Relaxed structures: P21/m HfTe3(001) on R-3c InF3(01-12)

4 cells of HfTe3(001) on 3 of InF3(01-12), with [100] along [01-1-1]; the film is strained by −2.6% and −3.0% in the plane and +2.0% along its normal. The learned potential PET-MAD placed the film on the substrate, for up to three pairs of terminations. DFT then relaxed up to 6 Å on each side of the interface, with the rest of the substrate held and the rest of the film rigid, and the same atoms of each slab alone.

The interface (90 F, 16 Hf, 30 In and 48 Te atoms), relaxed in r2SCAN+rVV10:
184
Lattice="0 5.7461 0 -15.2481 0 0 0 0 51.84" pbc="T T F"
F -13.598 5.462 6.8
F -8.516 5.462 6.8
F -3.433 5.462 6.8
F -11.699 3.515 7.972
F -6.616 3.515 7.972
F -1.533 3.515 7.972
F -10.982 0.676 8.061
F -5.899 0.676 8.061
F -0.817 0.676 8.061
In -12.705 5.303 8.524
In -7.622 5.303 8.524
In -2.54 5.303 8.524
In -10.197 2.406 8.772
In -5.114 2.406 8.772
In -0.031 2.406 8.772
F -13.542 1.412 9.179
F -8.46 1.412 9.179
F -3.377 1.412 9.179
F -14.325 4.131 9.251
F -9.242 4.131 9.251
F -4.16 4.131 9.251
F -11.999 5.039 10.491
F -6.916 5.039 10.491
F -1.833 5.039 10.491
F -11.055 2.148 10.616
F -5.972 2.148 10.616
F -0.889 2.148 10.616
F -14.376 0.093 11.85
F -9.293 0.093 11.85
F -4.21 0.093 11.85
F -13.595 2.967 11.854
F -8.513 2.967 11.854
F -3.43 2.967 11.854
In -10.165 1.875 12.455
In -5.083 1.875 12.455
In 0 1.875 12.455
In -12.707 4.748 12.455
In -7.624 4.748 12.455
In -2.541 4.748 12.455
F -11.839 0.795 13.055
F -6.756 0.795 13.055
F -1.673 0.795 13.055
F -11.033 3.668 13.055
F -5.951 3.668 13.055
F -0.868 3.668 13.055
F -14.443 1.563 14.347
F -9.36 1.563 14.347
F -4.277 1.563 14.347
F -13.512 4.436 14.347
F -8.43 4.436 14.347
F -3.347 4.436 14.347
F -11.839 2.33 15.64
F -6.756 2.33 15.64
F -1.673 2.33 15.64
F -11.033 5.204 15.64
F -5.951 5.204 15.64
F -0.868 5.204 15.64
In -10.165 1.25 16.239
In -5.083 1.25 16.239
In 0 1.25 16.239
In -12.707 4.123 16.239
In -7.624 4.123 16.239
In -2.541 4.123 16.239
F -13.575 0.17 16.839
F -8.492 0.17 16.839
F -3.409 0.17 16.839
F -14.38 3.043 16.839
F -9.297 3.043 16.839
F -4.215 3.043 16.839
F -10.971 0.938 18.132
F -5.888 0.938 18.132
F -0.805 0.938 18.132
F -11.901 3.811 18.132
F -6.819 3.811 18.132
F -1.736 3.811 18.132
F -13.575 1.705 19.424
F -8.492 1.705 19.424
F -3.409 1.705 19.424
F -14.38 4.579 19.424
F -9.297 4.579 19.424
F -4.215 4.579 19.424
In -15.237 0.627 20.038
In -10.171 0.614 19.999
In -5.085 0.623 20.022
In -12.713 3.501 20.029
In -7.624 3.483 20.014
In -2.543 3.501 20.009
F -5.9 2.465 20.549
F -11.93 5.37 20.484
F -11.055 2.397 20.582
F -0.87 2.423 20.595
F -6.765 5.275 20.56
F -1.652 5.284 20.618
F -4.394 0.249 21.94
F -13.557 3.155 21.928
F -8.392 3.276 21.944
F -3.317 3.326 21.92
F -14.523 0.396 22.008
F -9.49 0.424 21.953
F -11.189 4.094 22.607
F -6.886 1.124 22.663
F -1.601 1.457 23.256
F -1.055 4.371 23.598
F -11.836 1.232 23.669
F -6.177 4.082 23.733
In -5.365 0.238 23.797
In -7.7 2.657 23.817
In -12.643 3.16 23.796
In -10.276 5.569 23.773
In -2.718 3.155 23.887
In -0.03 0.369 23.959
F -4.421 2.022 24.127
F -8.677 4.415 24.421
F -9.338 1.548 24.494
F -13.749 4.819 24.461
F -3.719 4.926 24.489
F -14.219 2.043 24.613
F -6.668 1.349 25.133
F -11.286 4.215 25.058
F -2.188 2.538 25.696
Te -0.774 0.345 27.288
Te -12.198 0.481 27.58
Te -4.621 0.537 27.632
Te -8.43 0.537 27.743
Te -8.428 3.491 27.651
Te -4.603 3.486 27.701
Te -12.262 3.438 27.847
Te -0.741 3.406 27.921
Hf -14.128 4.925 29.435
Hf -10.328 4.88 29.446
Hf -6.513 4.885 29.425
Hf -2.711 4.896 29.391
Te -14.149 2.027 30.594
Te -10.328 2.014 30.601
Te -6.514 2.019 30.592
Te -2.701 2.018 30.573
Te -12.236 4.896 31.646
Te -8.415 4.884 31.639
Te -4.599 4.889 31.62
Te -0.809 4.913 31.623
Hf -12.233 2.019 32.807
Hf -8.421 2.019 32.807
Hf -4.609 2.019 32.807
Hf -0.797 2.019 32.807
Te -14.14 0.606 34.497
Te -10.328 0.606 34.497
Te -6.516 0.606 34.497
Te -2.704 0.606 34.497
Te -14.14 3.412 34.54
Te -10.328 3.412 34.54
Te -6.516 3.412 34.54
Te -2.704 3.412 34.54
Te -12.233 4.88 37.94
Te -8.421 4.88 37.94
Te -4.609 4.88 37.94
Te -0.797 4.88 37.94
Te -12.235 1.94 37.983
Te -8.423 1.94 37.983
Te -4.611 1.94 37.983
Te -0.799 1.94 37.983
Hf -14.14 0.526 39.672
Hf -10.328 0.526 39.672
Hf -6.516 0.526 39.672
Hf -2.704 0.526 39.672
Te -14.14 3.402 40.859
Te -10.328 3.402 40.859
Te -6.516 3.402 40.859
Te -2.704 3.402 40.859
Te -12.234 0.523 41.891
Te -8.422 0.523 41.891
Te -4.61 0.523 41.891
Te -0.798 0.523 41.891
Hf -12.232 3.397 43.079
Hf -8.42 3.397 43.079
Hf -4.608 3.397 43.079
Hf -0.796 3.397 43.079
Te -14.14 1.977 44.766
Te -10.328 1.977 44.766
Te -6.516 1.977 44.766
Te -2.704 1.977 44.766
Te -14.136 4.809 44.791
Te -10.324 4.809 44.791
Te -6.512 4.809 44.791
Te -2.7 4.809 44.791

The strained slab of P21/m HfTe3(001) alone (16 Hf and 48 Te atoms), relaxed in r2SCAN+rVV10:
64
Lattice="0 5.7461 0 -15.2481 0 0 0 0 30.24" pbc="T T F"
Te -12.35 0.703 6.57
Te -8.538 0.701 6.568
Te -4.726 0.703 6.572
Te -0.914 0.703 6.572
Te -12.345 3.647 6.553
Te -8.534 3.646 6.556
Te -4.722 3.648 6.552
Te -0.909 3.648 6.551
Hf -14.254 5.044 8.311
Hf -10.442 5.044 8.311
Hf -6.63 5.044 8.311
Hf -2.818 5.044 8.311
Te -14.254 2.172 9.473
Te -10.442 2.172 9.473
Te -6.63 2.172 9.473
Te -2.818 2.172 9.473
Te -12.348 5.043 10.51
Te -8.536 5.044 10.51
Te -4.724 5.043 10.51
Te -0.912 5.043 10.51
Hf -12.348 2.171 11.688
Hf -8.536 2.171 11.688
Hf -4.724 2.171 11.688
Hf -0.912 2.171 11.688
Te -14.254 0.758 13.378
Te -10.442 0.758 13.378
Te -6.63 0.758 13.378
Te -2.818 0.758 13.378
Te -14.255 3.563 13.42
Te -10.443 3.563 13.42
Te -6.63 3.563 13.42
Te -2.818 3.563 13.42
Te -12.347 5.032 16.821
Te -8.535 5.032 16.821
Te -4.723 5.032 16.821
Te -0.911 5.032 16.821
Te -12.35 2.092 16.864
Te -8.537 2.092 16.864
Te -4.726 2.092 16.864
Te -0.913 2.092 16.864
Hf -14.254 0.678 18.553
Hf -10.442 0.678 18.553
Hf -6.63 0.678 18.553
Hf -2.818 0.678 18.553
Te -14.254 3.554 19.74
Te -10.442 3.554 19.74
Te -6.63 3.554 19.74
Te -2.818 3.554 19.74
Te -12.348 0.675 20.772
Te -8.536 0.675 20.772
Te -4.724 0.675 20.772
Te -0.912 0.675 20.772
Hf -12.346 3.549 21.96
Hf -8.534 3.549 21.96
Hf -4.722 3.549 21.96
Hf -0.91 3.549 21.96
Te -14.255 2.129 23.647
Te -10.443 2.129 23.647
Te -6.63 2.129 23.647
Te -2.818 2.129 23.647
Te -14.251 4.961 23.671
Te -10.438 4.961 23.671
Te -6.626 4.961 23.671
Te -2.814 4.961 23.671
